Relaxed structures: Ta(110) on MgF2(110) (rutile structure)

The metal film is strained to fit the substrate, and the learned potential PET-MAD placed it. DFT then relaxed the substrate's upper half and the film's two nearest planes, with the rest of the film rigid.

The substrate's slab alone (36 F and 18 Mg atoms), relaxed in r2SCAN+rVV10:
54
Lattice="-6.5114 0 0 0 -9.1146 0 0 0 29.3095" pbc="T T F"
F -3.255 -6.081 5.5
F -3.255 -3.042 5.5
F -3.255 -0.004 5.5
Mg -3.253 -7.6 6.635
Mg -3.253 -4.561 6.635
Mg -3.253 -1.523 6.635
F -5.281 -7.599 6.673
F -1.224 -7.599 6.669
F -5.281 -4.56 6.673
F -1.224 -4.56 6.669
F -5.281 -1.522 6.673
F -1.224 -1.522 6.669
Mg -6.509 -6.079 6.85
Mg -6.509 -3.041 6.85
Mg -6.509 -0.003 6.85
F -3.253 -6.079 8.052
F -3.253 -3.04 8.052
F -3.253 -0.002 8.052
F -6.511 -6.077 8.767
F -6.511 -3.039 8.767
F -6.511 0 8.767
F -4.54 -7.596 10.04
F -1.971 -7.596 10.04
Mg 0 -7.596 10.04
Mg -3.256 -6.076 10.04
F -4.54 -4.557 10.04
F -1.971 -4.557 10.04
Mg 0 -4.557 10.04
Mg -3.256 -3.038 10.04
F -4.54 -1.519 10.04
F -1.971 -1.519 10.04
Mg 0 -1.519 10.04
Mg -3.256 0 10.04
F 0 -6.077 11.314
F 0 -3.039 11.314
F 0 0 11.314
F -3.253 -6.079 12.028
F -3.253 -3.04 12.028
F -3.253 -0.002 12.028
Mg -6.507 -6.079 13.231
Mg -6.507 -3.041 13.231
Mg -6.507 -0.003 13.231
F -5.28 -7.599 13.408
Mg -3.252 -7.6 13.445
F -1.223 -7.598 13.411
F -5.28 -4.56 13.408
Mg -3.252 -4.561 13.445
F -1.223 -4.56 13.411
F -5.28 -1.522 13.408
Mg -3.252 -1.523 13.445
F -1.223 -1.522 13.411
F -3.253 -6.081 14.579
F -3.253 -3.043 14.579
F -3.253 -0.004 14.579

The strained film alone (32 Ta atoms), relaxed in r2SCAN+rVV10:
32
Lattice="-6.5114 0 0 0 -9.1146 0 0 0 29.3095" pbc="T T F"
Ta -5.617 -7.208 16.765
Ta -2.361 -7.208 16.765
Ta -3.989 -4.929 16.765
Ta -0.733 -4.929 16.765
Ta -5.617 -2.651 16.765
Ta -2.361 -2.651 16.765
Ta -3.989 -0.372 16.765
Ta -0.733 -0.372 16.765
Ta -3.992 -7.21 19.045
Ta -0.736 -7.21 19.045
Ta -5.62 -4.932 19.045
Ta -2.364 -4.932 19.045
Ta -3.992 -2.653 19.045
Ta -0.736 -2.653 19.045
Ta -5.62 -0.374 19.045
Ta -2.364 -0.374 19.045
Ta -5.621 -7.214 21.385
Ta -2.365 -7.214 21.385
Ta -3.993 -4.935 21.385
Ta -0.737 -4.935 21.385
Ta -5.621 -2.657 21.385
Ta -2.365 -2.657 21.385
Ta -3.993 -0.378 21.385
Ta -0.737 -0.378 21.385
Ta -3.993 -7.214 23.715
Ta -0.737 -7.214 23.715
Ta -5.621 -4.935 23.715
Ta -2.365 -4.935 23.715
Ta -3.993 -2.657 23.715
Ta -0.737 -2.657 23.715
Ta -5.621 -0.378 23.715
Ta -2.365 -0.378 23.715
